Relaxed structures: Ni(001) on La2O3(0001) (A-type sesquioxide structure)

The metal film is strained to fit the substrate, and the learned potential PET-MAD placed it. DFT then relaxed the substrate's upper half and the film's two nearest planes, with the rest of the film rigid.

The substrate's slab alone (28 La and 42 O atoms), relaxed in r2SCAN+rVV10:
70
Lattice="0 6.8046 0 -13.7503 3.4023 0 0 0 28.549" pbc="T T F"
O -7.852 2.272 5.5
O -3.923 2.272 5.5
O -13.745 5.675 5.5
O -9.816 5.675 5.5
O -5.888 5.675 5.5
O -1.959 5.675 5.5
O -11.781 9.077 5.5
La -1.947 1.147 6.103
La -11.769 4.549 6.103
La -7.84 4.549 6.103
La -3.911 4.549 6.103
La -13.733 7.951 6.103
La -9.804 7.951 6.103
La -5.875 7.951 6.103
O -9.841 3.388 7.605
O -5.912 3.388 7.605
O -1.983 3.388 7.605
O -11.805 6.79 7.605
O -7.876 6.79 7.605
O -3.948 6.79 7.605
O -0.019 6.79 7.605
La -7.853 2.271 9.084
La -3.925 2.271 9.084
La -13.746 5.673 9.084
La -9.818 5.673 9.084
La -5.889 5.673 9.084
La -1.96 5.673 9.084
La -11.782 9.076 9.084
O -1.964 1.134 9.743
O -11.786 4.536 9.743
O -7.857 4.536 9.743
O -3.929 4.536 9.743
O 0 4.536 9.743
O -9.822 7.939 9.743
O -5.893 7.939 9.743
O -7.857 2.268 11.527
O -3.929 2.268 11.527
O 0 2.268 11.527
O -9.822 5.671 11.527
O -5.893 5.671 11.527
O -1.964 5.671 11.527
O -11.786 9.073 11.527
La -1.964 1.132 12.184
La -11.785 4.534 12.184
La -7.856 4.534 12.184
La -3.928 4.534 12.184
La 0.001 4.534 12.184
La -9.821 7.937 12.184
La -5.892 7.937 12.184
O -0.005 0.007 13.665
O -9.827 3.409 13.665
O -5.898 3.409 13.665
O -1.969 3.409 13.665
O -11.791 6.812 13.665
O -7.862 6.812 13.665
O -3.934 6.812 13.665
La -7.859 2.256 15.169
La -3.93 2.256 15.169
La -0.002 2.256 15.169
La -9.823 5.658 15.169
La -5.895 5.658 15.169
La -1.966 5.658 15.169
La -11.788 9.061 15.169
O -1.968 1.128 15.773
O -11.789 4.53 15.773
O -7.861 4.53 15.773
O -3.932 4.53 15.773
O -0.003 4.53 15.773
O -9.825 7.933 15.773
O -5.896 7.933 15.773

The strained film alone (64 Ni atoms), relaxed in r2SCAN+rVV10:
64
Lattice="0 6.8046 0 -13.7503 3.4023 0 0 0 28.549" pbc="T T F"
Ni -5.506 1.775 17.953
Ni -2.068 1.775 17.953
Ni -10.662 3.476 17.953
Ni -7.225 3.476 17.953
Ni -3.787 3.476 17.953
Ni -0.35 3.476 17.953
Ni -12.381 5.177 17.953
Ni -8.944 5.177 17.953
Ni -5.506 5.177 17.953
Ni -2.068 5.177 17.953
Ni -10.662 6.878 17.953
Ni -7.225 6.878 17.953
Ni -3.787 6.878 17.953
Ni -0.35 6.878 17.953
Ni -12.381 8.58 17.953
Ni -8.944 8.58 17.953
Ni -3.787 1.775 19.655
Ni -0.35 1.775 19.655
Ni -12.381 3.476 19.655
Ni -8.944 3.476 19.655
Ni -5.506 3.476 19.655
Ni -2.068 3.476 19.655
Ni -10.662 5.177 19.655
Ni -7.225 5.177 19.655
Ni -3.787 5.177 19.655
Ni -0.35 5.177 19.655
Ni -12.381 6.879 19.655
Ni -8.944 6.878 19.655
Ni -5.506 6.878 19.655
Ni -2.068 6.878 19.655
Ni -10.662 8.58 19.655
Ni -7.225 8.58 19.655
Ni -5.506 1.774 21.445
Ni -2.069 1.774 21.445
Ni -10.663 3.476 21.445
Ni -7.225 3.476 21.445
Ni -3.788 3.476 21.445
Ni -0.35 3.476 21.445
Ni -12.382 5.177 21.445
Ni -8.944 5.177 21.445
Ni -5.506 5.177 21.445
Ni -2.069 5.177 21.445
Ni -10.663 6.878 21.445
Ni -7.225 6.878 21.445
Ni -3.788 6.878 21.445
Ni -0.35 6.878 21.445
Ni -12.382 8.579 21.445
Ni -8.944 8.579 21.445
Ni -3.788 1.774 23.178
Ni -0.35 1.774 23.178
Ni -12.382 3.476 23.178
Ni -8.944 3.476 23.178
Ni -5.506 3.476 23.178
Ni -2.069 3.476 23.178
Ni -10.663 5.177 23.178
Ni -7.225 5.177 23.178
Ni -3.788 5.177 23.178
Ni -0.35 5.177 23.178
Ni -12.382 6.878 23.178
Ni -8.944 6.878 23.178
Ni -5.506 6.878 23.178
Ni -2.069 6.878 23.178
Ni -10.663 8.579 23.178
Ni -7.225 8.579 23.178
